Relaxed structures: Fm-3m Co(111) on Pm-3m LaPd3(110)

10 cells of Co(111) on 2 of LaPd3(110), with [1-21] along [001]; the film is strained by −2.5% and −4.4% in the plane and +3.8% along its normal. The learned potential PET-MAD placed the film on the substrate, for up to three pairs of terminations. DFT then relaxed up to 6 Å on each side of the interface, with the rest of the substrate held and the rest of the film rigid, and the same atoms of each slab alone.

The interface (Co60La8Pd24), relaxed in r2SCAN+rVV10:
92
Lattice="4.1837 0 0 0 11.8334 0 0 0 35.84" pbc="T T F"
La 0.005 0.014 6.566
La 0.005 5.93 6.566
Pd 0.001 2.962 6.79
Pd 0.001 8.879 6.79
Pd 2.094 1.433 7.993
Pd 2.096 4.492 7.994
Pd 2.094 7.349 7.993
Pd 2.096 10.409 7.994
Pd 0.004 0.005 9.472
Pd 0.004 5.921 9.472
La 4.181 2.961 9.588
La 4.181 8.878 9.588
Pd 2.092 1.474 11.025
Pd 2.09 4.446 11.021
Pd 2.092 7.391 11.025
Pd 2.09 10.363 11.021
La 4.183 -0.001 12.495
Pd 0 2.959 12.5
La 0.001 5.917 12.496
Pd 0 8.875 12.501
Pd 2.088 1.504 13.928
Pd 2.095 4.409 13.931
Pd 2.096 7.423 13.931
Pd 2.089 10.326 13.931
Pd 0.038 5.912 15.412
Pd 4.15 11.83 15.412
La 4.183 2.954 15.557
La 0.003 8.873 15.561
Pd 2.043 1.329 16.706
Pd 2.145 4.579 16.714
Pd 2.147 7.239 16.707
Pd 2.045 10.5 16.712
Co 1.109 0.026 18.808
Co 1.07 2.418 18.804
Co 3.149 3.558 18.825
Co 3.105 5.942 18.804
Co 3.137 8.33 18.805
Co 1.058 9.473 18.823
Co 3.216 1.203 18.911
Co 0.988 4.767 18.909
Co 0.982 7.125 18.905
Co 3.212 10.687 18.913
Co 2.451 0.028 20.892
Co 0.37 1.209 20.889
Co 2.44 2.392 20.877
Co 0.34 3.572 20.891
Co 2.432 4.758 20.863
Co 0.325 5.944 20.906
Co 2.431 7.13 20.856
Co 0.335 8.316 20.891
Co 2.439 9.495 20.877
Co 0.368 10.68 20.893
Co 3.828 0.027 22.937
Co 1.735 1.211 22.941
Co 3.823 2.392 22.938
Co 1.728 3.577 22.937
Co 3.818 4.759 22.94
Co 1.727 5.944 22.931
Co 3.817 7.129 22.94
Co 1.727 8.31 22.936
Co 3.823 9.496 22.939
Co 1.735 10.677 22.941
Co 1.018 0.027 24.986
Co 3.11 1.211 24.986
Co 1.018 2.394 24.986
Co 3.11 3.577 24.986
Co 1.018 4.761 24.986
Co 3.11 5.944 24.986
Co 1.018 7.127 24.986
Co 3.11 8.311 24.986
Co 1.018 9.494 24.986
Co 3.11 10.677 24.986
Co 2.413 0.027 27.085
Co 0.321 1.211 27.085
Co 2.413 2.394 27.085
Co 0.321 3.577 27.085
Co 2.413 4.761 27.085
Co 0.321 5.944 27.085
Co 2.413 7.127 27.085
Co 0.321 8.311 27.085
Co 2.413 9.494 27.085
Co 0.321 10.677 27.085
Co 3.808 0.027 29.184
Co 1.716 1.211 29.184
Co 3.808 2.394 29.184
Co 1.716 3.577 29.184
Co 3.808 4.761 29.184
Co 1.716 5.944 29.184
Co 3.808 7.127 29.184
Co 1.716 8.311 29.184
Co 3.808 9.494 29.184
Co 1.716 10.677 29.184

The strained slab of Fm-3m Co(111) alone (Co60), relaxed in r2SCAN+rVV10:
60
Lattice="4.1837 0 0 0 11.8334 0 0 0 24" pbc="T T F"
Co 1.062 0.028 6.921
Co 3.154 1.211 6.921
Co 1.062 2.395 6.921
Co 3.154 3.578 6.921
Co 1.062 4.761 6.921
Co 3.154 5.945 6.921
Co 1.062 7.128 6.921
Co 3.154 8.311 6.921
Co 1.062 9.495 6.921
Co 3.154 10.678 6.921
Co 2.442 0.028 8.927
Co 0.35 1.211 8.927
Co 2.442 2.394 8.927
Co 0.35 3.578 8.927
Co 2.442 4.761 8.927
Co 0.35 5.945 8.927
Co 2.442 7.128 8.927
Co 0.35 8.311 8.927
Co 2.442 9.495 8.927
Co 0.35 10.678 8.927
Co 3.834 0.028 10.999
Co 1.742 1.211 10.999
Co 3.834 2.395 10.999
Co 1.742 3.578 10.999
Co 3.834 4.761 10.999
Co 1.742 5.945 10.999
Co 3.834 7.128 10.999
Co 1.742 8.311 10.999
Co 3.834 9.495 10.999
Co 1.742 10.678 10.999
Co 1.046 0.028 13.049
Co 3.138 1.211 13.049
Co 1.046 2.395 13.049
Co 3.138 3.578 13.049
Co 1.046 4.761 13.049
Co 3.138 5.945 13.049
Co 1.046 7.128 13.049
Co 3.138 8.311 13.049
Co 1.046 9.495 13.049
Co 3.138 10.678 13.049
Co 2.441 0.028 15.148
Co 0.349 1.211 15.148
Co 2.441 2.395 15.148
Co 0.349 3.578 15.148
Co 2.441 4.761 15.148
Co 0.349 5.945 15.148
Co 2.441 7.128 15.148
Co 0.349 8.311 15.148
Co 2.441 9.495 15.148
Co 0.349 10.678 15.148
Co 3.835 0.028 17.247
Co 1.743 1.211 17.247
Co 3.835 2.395 17.247
Co 1.743 3.578 17.247
Co 3.835 4.761 17.247
Co 1.743 5.945 17.247
Co 3.835 7.128 17.247
Co 1.743 8.311 17.247
Co 3.835 9.495 17.247
Co 1.743 10.678 17.247

The interface (Co60La8Pd24), relaxed in r2SCAN+rVV10:
92
Lattice="4.1837 0 0 0 11.8334 0 0 0 38.4" pbc="T T F"
Pd 2.09 0.977 7.516
Pd 2.09 6.893 7.516
La 0.005 2.943 8.431
La 0.005 8.859 8.431
Pd 4.183 5.822 8.789
Pd 4.183 11.739 8.789
Pd 2.093 4.38 10.047
Pd 2.093 10.296 10.047
Pd 2.094 1.546 10.151
Pd 2.094 7.462 10.151
Pd 0.002 2.982 11.51
Pd 0.002 8.898 11.51
La 0.001 -0.001 11.595
La 0.001 5.916 11.595
Pd 2.092 1.479 13.04
Pd 2.092 4.438 13.04
Pd 2.092 7.396 13.04
Pd 2.092 10.354 13.04
La 0.007 8.884 14.343
Pd 0.005 5.917 14.519
Pd 0.003 0.026 14.631
La 4.183 2.906 14.658
Pd 2.096 4.579 15.799
Pd 2.105 7.323 15.893
Pd 2.118 10.357 15.952
Pd 2.078 1.448 16.207
Pd 0.041 8.783 17.041
La 4.147 5.919 17.688
La 0.06 11.476 17.734
Pd 4.076 2.289 18.068
Pd 1.996 3.824 18.288
Pd 2.143 8.518 18.422
Co 2.671 2.544 20.419
Co 0.557 3.759 20.402
Co 0.538 8.482 20.402
Co 2.681 0.205 20.491
Co 0.597 1.36 20.455
Co 2.671 4.956 20.477
Co 2.671 7.277 20.514
Co 2.683 9.714 20.517
Co 0.592 6.119 20.575
Co 0.603 10.848 20.573
Co 4.054 0.208 22.536
Co 1.958 1.387 22.502
Co 4.042 2.567 22.46
Co 1.949 3.749 22.457
Co 4.052 4.924 22.529
Co 4.057 7.305 22.535
Co 1.956 8.485 22.492
Co 4.056 9.662 22.537
Co 1.976 6.114 22.565
Co 1.976 10.858 22.56
Co 1.252 0.208 24.577
Co 3.34 1.39 24.566
Co 1.244 2.571 24.553
Co 3.336 3.748 24.558
Co 1.25 4.928 24.57
Co 3.348 6.115 24.579
Co 1.254 7.303 24.578
Co 3.341 8.485 24.576
Co 1.254 9.668 24.578
Co 3.349 10.854 24.582
Co 2.63 0.202 26.622
Co 0.538 1.385 26.622
Co 2.63 2.569 26.622
Co 0.538 3.752 26.622
Co 2.63 4.935 26.622
Co 0.538 6.119 26.622
Co 2.63 7.302 26.622
Co 0.538 8.485 26.622
Co 2.63 9.669 26.622
Co 0.538 10.852 26.622
Co 4.025 0.202 28.721
Co 1.933 1.385 28.721
Co 4.025 2.569 28.721
Co 1.933 3.752 28.721
Co 4.025 4.935 28.721
Co 1.933 6.119 28.721
Co 4.025 7.302 28.721
Co 1.933 8.485 28.721
Co 4.025 9.669 28.721
Co 1.933 10.852 28.721
Co 1.236 0.202 30.819
Co 3.327 1.385 30.819
Co 1.236 2.569 30.819
Co 3.327 3.752 30.819
Co 1.236 4.935 30.819
Co 3.327 6.119 30.819
Co 1.236 7.302 30.819
Co 3.327 8.485 30.819
Co 1.236 9.669 30.819
Co 3.327 10.852 30.819

The interface (Co60La8Pd24), relaxed in r2SCAN+rVV10:
92
Lattice="4.1837 0 0 0 11.8334 0 0 0 35.84" pbc="T T F"
Pd 2.095 1.39 6.5
Pd 2.094 4.548 6.502
Pd 2.095 7.307 6.5
Pd 2.094 10.465 6.502
La 0.001 2.969 7.553
La 0.001 8.885 7.553
Pd 0.004 0.011 7.744
Pd 0.004 5.928 7.744
Pd 2.094 1.533 9.258
Pd 2.094 4.392 9.257
Pd 2.094 7.45 9.258
Pd 2.094 10.309 9.257
La 0 0.003 10.617
La 0 5.919 10.617
Pd 0.002 2.963 10.669
Pd 0.002 8.879 10.669
Pd 2.087 1.469 12.135
Pd 2.088 4.453 12.134
Pd 2.098 7.386 12.14
Pd 2.098 10.369 12.139
La 4.172 2.96 13.543
La 0.016 8.877 13.549
Pd 4.181 0.001 13.594
Pd 0.004 5.92 13.595
Pd 2.06 1.506 15.042
Pd 2.079 4.417 15.039
Pd 2.129 7.428 15.061
Pd 2.111 10.326 15.059
La 4.182 0.009 16.454
La 0.047 5.907 16.456
Pd 3.976 2.961 16.618
Pd 0.114 8.878 16.622
Co 3.01 8.954 18.843
Co 3.056 1.839 18.875
Co 0.984 3.036 18.865
Co 3.06 4.219 18.876
Co 0.949 7.754 18.903
Co 0.947 10.138 18.905
Co 0.988 0.675 19.038
Co 3.033 6.599 19.014
Co 3.027 11.302 19.032
Co 0.995 5.391 19.055
Co 2.326 3.032 20.918
Co 0.209 8.948 20.915
Co 2.341 0.671 21.02
Co 0.225 1.858 20.971
Co 0.226 4.206 20.976
Co 2.346 5.394 21.021
Co 0.24 6.586 21.011
Co 2.312 7.77 20.974
Co 2.312 10.125 20.983
Co 0.243 11.312 21.01
Co 3.711 0.666 23.041
Co 1.611 1.853 23.027
Co 3.697 3.031 23.024
Co 1.612 4.211 23.028
Co 3.712 5.397 23.042
Co 1.618 6.584 23.039
Co 3.702 7.768 23.027
Co 1.603 8.948 23.025
Co 3.702 10.129 23.028
Co 1.617 11.314 23.041
Co 0.899 0.665 25.082
Co 2.991 1.849 25.082
Co 0.899 3.032 25.082
Co 2.991 4.215 25.082
Co 0.899 5.399 25.082
Co 2.991 6.582 25.082
Co 0.899 7.765 25.082
Co 2.991 8.948 25.082
Co 0.899 10.132 25.082
Co 2.991 11.315 25.082
Co 2.294 0.665 27.181
Co 0.202 1.849 27.181
Co 2.294 3.032 27.181
Co 0.202 4.215 27.181
Co 2.294 5.399 27.181
Co 0.202 6.582 27.181
Co 2.294 7.765 27.181
Co 0.202 8.948 27.181
Co 2.294 10.132 27.181
Co 0.202 11.315 27.181
Co 3.688 0.665 29.28
Co 1.597 1.849 29.28
Co 3.688 3.032 29.28
Co 1.597 4.215 29.28
Co 3.688 5.399 29.28
Co 1.597 6.582 29.28
Co 3.688 7.765 29.28
Co 1.597 8.948 29.28
Co 3.688 10.132 29.28
Co 1.597 11.315 29.28
